Relaxed structures: P42/mnm ZnF2(100) on P-43m Cu3NbSe4(110)

3 cells of ZnF2(100) on 1 of Cu3NbSe4(110), with [01-1] along [001]; the film is strained by +3.6% and −2.0% in the plane and −1.0% along its normal. The learned potential PET-MAD placed the film on the substrate, for up to three pairs of terminations. DFT then relaxed up to 6 Å on each side of the interface, with the rest of the substrate held and the rest of the film rigid, and the same atoms of each slab alone.

The interface (18 Cu, 48 F, 6 Nb, 24 Se and 24 Zn atoms), relaxed in r2SCAN+rVV10:
120
Lattice="5.6223 0 0 0 7.9511 0 0 0 57.6" pbc="T T F"
Se 4.296 0.237 7.247
Cu 3.053 2.118 7.74
Se 1.396 5.998 9.217
Nb 2.812 7.944 9.216
Cu 0.006 0.035 9.264
Se 1.383 2.058 9.355
Se 4.225 3.978 11.232
Cu 2.759 5.951 11.213
Se 4.208 7.911 11.23
Cu 2.852 1.959 11.276
Se 1.397 1.975 13.228
Cu 0 3.976 13.228
Nb 2.811 3.976 13.228
Se 1.397 5.976 13.228
Se 4.226 0 15.203
Cu 2.811 1.988 15.216
Se 4.226 3.976 15.228
Cu 2.811 5.963 15.216
Cu 0 0 17.203
Nb 2.811 0 17.203
Se 1.397 2 17.203
Se 1.397 5.951 17.203
Se 4.226 0 19.204
Cu 2.811 1.988 19.191
Se 4.226 3.976 19.179
Cu 2.811 5.963 19.191
Se 1.397 1.975 21.179
Cu 0 3.976 21.179
Nb 2.811 3.976 21.179
Se 1.397 5.976 21.179
Se 4.226 0 23.154
Cu 2.811 1.988 23.167
Se 4.226 3.976 23.179
Cu 2.811 5.963 23.167
Cu 0 0 25.154
Nb 2.811 0 25.154
Se 1.397 2 25.154
Se 1.397 5.951 25.154
Se 4.187 3.946 27.111
Cu 2.84 5.949 27.119
Se 4.226 0.005 27.154
Cu 2.757 1.967 27.173
Cu 0.041 4.009 28.988
Nb 2.802 3.978 29.149
Se 1.405 6.032 29.052
Se 1.392 2.018 29.162
Cu 2.986 6.086 30.763
Se 4.343 4.158 31.059
F 5.489 1.287 32.054
F 3.279 7.318 32.196
F 1.412 4.098 32.326
Zn 1.104 2.343 33.084
Zn 3.083 4.821 33.131
Zn 4.918 7.749 33.157
F 4.771 5.826 33.886
F 1.046 0.464 34.043
F 2.869 2.961 33.998
F 0 3.13 34.545
F 1.998 5.745 34.512
F 3.872 0.468 34.673
Zn 0.258 4.992 35.373
Zn 2.148 7.609 35.443
Zn 3.974 2.339 35.51
F 4.175 4.228 36.296
F 0.434 6.811 36.309
F 2.313 1.511 36.376
F 1.384 4.176 36.813
F 5.126 1.54 36.889
F 3.251 6.823 36.868
Zn 1.182 2.331 37.752
Zn 3.056 4.981 37.752
Zn 4.93 7.631 37.752
F 0.967 0.499 38.68
F 2.841 3.149 38.68
F 4.715 5.8 38.68
F 3.78 0.497 39.146
F 0.032 3.148 39.146
F 1.907 5.798 39.146
Zn 3.994 2.329 40.07
Zn 0.246 4.979 40.07
Zn 2.12 7.63 40.07
F 2.334 1.511 40.995
F 4.209 4.161 40.995
F 0.46 6.812 40.995
F 5.147 1.51 41.46
F 1.399 4.161 41.46
F 3.273 6.811 41.46
Zn 1.182 2.331 42.387
Zn 3.056 4.981 42.387
Zn 4.93 7.631 42.387
F 0.967 0.499 43.314
F 2.841 3.149 43.314
F 4.715 5.8 43.314
F 3.78 0.497 43.78
F 0.032 3.148 43.78
F 1.907 5.798 43.78
Zn 3.994 2.329 44.704
Zn 0.246 4.979 44.704
Zn 2.12 7.63 44.704
F 2.321 1.526 45.607
F 4.195 4.176 45.607
F 0.447 6.826 45.607
F 5.131 1.529 46.119
F 1.383 4.18 46.119
F 3.257 6.83 46.119
Zn 1.188 2.329 47.022
Zn 3.062 4.98 47.022
Zn 4.936 7.63 47.022
F 1.015 0.463 47.904
F 2.889 3.114 47.904
F 4.763 5.764 47.904
F 3.873 0.434 48.498
F 0.125 3.084 48.498
F 1.999 5.735 48.498
Zn 3.948 2.359 49.389
Zn 0.2 5.009 49.389
Zn 2.074 7.66 49.389
F 2.556 1.353 50.328
F 4.43 4.003 50.328
F 0.682 6.654 50.328

The strained slab of P42/mnm ZnF2(100) alone (48 F and 24 Zn atoms), relaxed in r2SCAN+rVV10:
72
Lattice="5.6223 0 0 0 7.9511 0 0 0 32" pbc="T T F"
F 5.344 1.365 6.913
F 1.596 4.015 6.913
F 3.47 6.665 6.912
Zn 1.109 2.372 7.852
Zn 2.983 5.022 7.852
Zn 4.857 7.672 7.852
F 1.048 0.428 8.724
F 2.923 3.078 8.724
F 4.797 5.728 8.724
F 3.806 0.464 9.338
F 0.058 3.115 9.339
F 1.931 5.766 9.339
Zn 3.969 2.337 10.215
Zn 0.221 4.987 10.215
Zn 2.095 7.638 10.215
F 2.289 1.538 11.111
F 4.163 4.187 11.111
F 0.415 6.838 11.111
F 5.104 1.535 11.625
F 1.355 4.185 11.625
F 3.229 6.836 11.625
Zn 1.156 2.338 12.526
Zn 3.03 4.989 12.526
Zn 4.904 7.639 12.526
F 0.941 0.506 13.453
F 2.815 3.157 13.453
F 4.689 5.807 13.453
F 3.754 0.505 13.919
F 0.006 3.155 13.919
F 1.88 5.806 13.919
Zn 3.967 2.337 14.843
Zn 0.219 4.987 14.843
Zn 2.093 7.637 14.843
F 2.308 1.518 15.768
F 4.182 4.169 15.768
F 0.434 6.819 15.768
F 5.121 1.518 16.233
F 1.373 4.168 16.233
F 3.247 6.819 16.233
Zn 1.156 2.338 17.16
Zn 3.03 4.989 17.16
Zn 4.904 7.639 17.16
F 0.941 0.506 18.087
F 2.815 3.157 18.087
F 4.689 5.807 18.087
F 3.754 0.505 18.554
F 0.006 3.155 18.554
F 1.88 5.806 18.554
Zn 3.967 2.337 19.477
Zn 0.219 4.987 19.477
Zn 2.093 7.637 19.477
F 2.294 1.533 20.38
F 4.168 4.184 20.38
F 0.42 6.834 20.38
F 5.105 1.537 20.892
F 1.357 4.187 20.892
F 3.231 6.838 20.892
Zn 1.162 2.337 21.795
Zn 3.036 4.987 21.795
Zn 4.91 7.638 21.795
F 0.988 0.471 22.677
F 2.862 3.121 22.677
F 4.737 5.771 22.677
F 3.847 0.441 23.271
F 0.099 3.092 23.271
F 1.973 5.742 23.271
Zn 3.921 2.366 24.163
Zn 0.173 5.017 24.163
Zn 2.047 7.667 24.163
F 2.529 1.361 25.101
F 4.403 4.011 25.101
F 0.655 6.661 25.101
